Relaxed structures: RbNaTa2O6

One point defect at a time was put into RbNaTa2O6: O vacancy (2-fold site); H interstitial. The perfect cell has 30 atoms. Its lattice was held, and the atoms relaxed.

RbNaTa2O6 (P4/mmm), relaxed in r2SCAN (VASP):
{"group": "P4/mmm", "cell": {"a": 3.994, "c": 7.98}, "sites": [["Na", "1b", 0, 0, 0.5], ["O", "1c", 0.5, 0.5, 0], ["O", "1d", 0.5, 0.5, 0.5], ["O", "4i", 0, 0.5, 0.2599], ["Rb", "1a", 0, 0, 0], ["Ta", "2h", 0.5, 0.5, 0.2546]]}

RbNaTa2O6 (P4/mmm), relaxed in PBEsol (Quantum ESPRESSO):
{"group": "P4/mmm", "cell": {"a": 3.986, "c": 7.966}, "sites": [["Na", "1b", 0, 0, 0.5], ["O", "1c", 0.5, 0.5, 0], ["O", "1d", 0.5, 0.5, 0.5], ["O", "4i", 0, 0.5, 0.2586], ["Rb", "1a", 0, 0, 0], ["Ta", "2h", 0.5, 0.5, 0.2538]]}

A neutral O vacancy (2-fold site) in RbNaTa2O6 (P4/mmm), 30-atom cell, spin-polarized, relaxed in r2SCAN (VASP):
{"group": "Cmmm", "cell": {"a": 5.649, "b": 16.946, "c": 7.98}, "sites": [["Na", "2d", 0, 0, 0.5], ["Na", "4j", 0, 0.3283, 0.5], ["O", "2b", 0, 0.5, 0], ["O", "4i", 0, 0.1626, 0], ["O", "4j", 0, 0.1714, 0.5], ["O", "8m", 0.25, 0.25, 0.2543], ["O", "16r", 0.2468, 0.4181, 0.271], ["Rb", "2a", 0, 0, 0], ["Rb", "4i", 0, 0.3326, 0], ["Ta", "4l", 0, 0.5, 0.2503], ["Ta", "8n", 0, 0.1672, 0.2557]]}

A neutral O vacancy (2-fold site) in RbNaTa2O6 (P4/mmm), 30-atom cell, spin-polarized, relaxed in PBEsol (Quantum ESPRESSO):
{"group": "Cmmm", "cell": {"a": 5.637, "b": 16.912, "c": 7.966}, "sites": [["Na", "2d", 0, 0, 0.5], ["Na", "4j", 0, 0.3303, 0.5], ["O", "2b", 0, 0.5, 0], ["O", "4i", 0, 0.1627, 0], ["O", "4j", 0, 0.1709, 0.5], ["O", "8m", 0.25, 0.25, 0.2532], ["O", "16r", 0.2472, 0.4179, 0.2693], ["Rb", "2a", 0, 0, 0], ["Rb", "4i", 0, 0.3329, 0], ["Ta", "4l", 0, 0.5, 0.252], ["Ta", "8n", 0, 0.1671, 0.2549]]}

A neutral H interstitial in RbNaTa2O6 (P4/mmm), 30-atom cell, relaxed in r2SCAN (VASP):
31
Lattice="-3.9941 -3.9941 0 0 0 -7.9803 7.9882 -3.9941 0" pbc="T T T"
O -0.041 -5.963 -5.979
Ta 1.933 -5.991 -5.996
O 3.906 -6.019 -5.979
Ta 5.799 -5.994 -6.032
O -2.061 -3.994 -5.988
O 1.961 -3.987 -5.97
O 5.898 -4.002 -5.97
Ta 2.06 -1.994 -6.032
O -0.064 -1.997 -5.76
H -0.064 -1.997 -4.788
O 5.88 -6.005 -4.058
O 1.979 -1.983 -4.058
O 1.933 -5.991 -4.041
Na 3.911 -7.717 -3.896
Na -0.046 -4.265 -3.896
Na 3.93 -3.994 -3.939
O -0.064 -1.997 -2.171
Ta 1.933 -5.991 -2.055
O 3.935 -5.992 -2.11
Ta 5.934 -5.99 -2.104
O -2.061 -3.994 -2.116
O 1.925 -3.993 -2.129
O 5.935 -3.995 -2.129
Ta 1.925 -1.998 -2.104
O 3.924 -1.996 -2.11
Rb -0.057 -3.974 -0.056
Rb 3.93 -3.994 -0.085
Rb 7.917 -4.014 -0.056
O 1.933 -5.991 -0.047
O 5.956 -5.989 -0.032
O 1.904 -1.999 -0.032

A neutral H interstitial in RbNaTa2O6 (P4/mmm), 30-atom cell, relaxed in PBEsol (Quantum ESPRESSO):
31
Lattice="-3.9863 -3.9863 0 0 0 -7.9659 7.9726 -3.9863 0" pbc="T T T"
O -0.042 -5.954 -5.973
Ta 1.929 -5.979 -5.989
O 3.9 -6.005 -5.973
Ta 5.795 -5.982 -6.025
O -2.057 -3.986 -5.988
O 1.954 -3.979 -5.969
O 5.89 -3.993 -5.969
Ta 2.049 -1.991 -6.025
O -0.064 -1.993 -5.772
H -0.064 -1.993 -4.779
O 5.888 -5.991 -4.052
O 1.956 -1.981 -4.052
O 1.929 -5.979 -4.033
Na 3.897 -7.712 -3.894
Na -0.039 -4.247 -3.894
Na 3.922 -3.986 -3.923
O 3.929 -5.979 -2.1
Ta 5.925 -5.979 -2.091
O -2.057 -3.986 -2.104
O 1.921 -3.986 -2.115
O 5.923 -3.987 -2.115
O -0.064 -1.993 -2.149
Ta 1.919 -1.994 -2.091
O 3.915 -1.994 -2.1
Ta 1.929 -5.979 -2.046
Rb -0.057 -3.973 -0.058
Rb 3.922 -3.986 -0.083
Rb 7.901 -4 -0.058
O 1.929 -5.979 -0.046
O 5.947 -5.978 -0.035
O 1.897 -1.995 -0.035
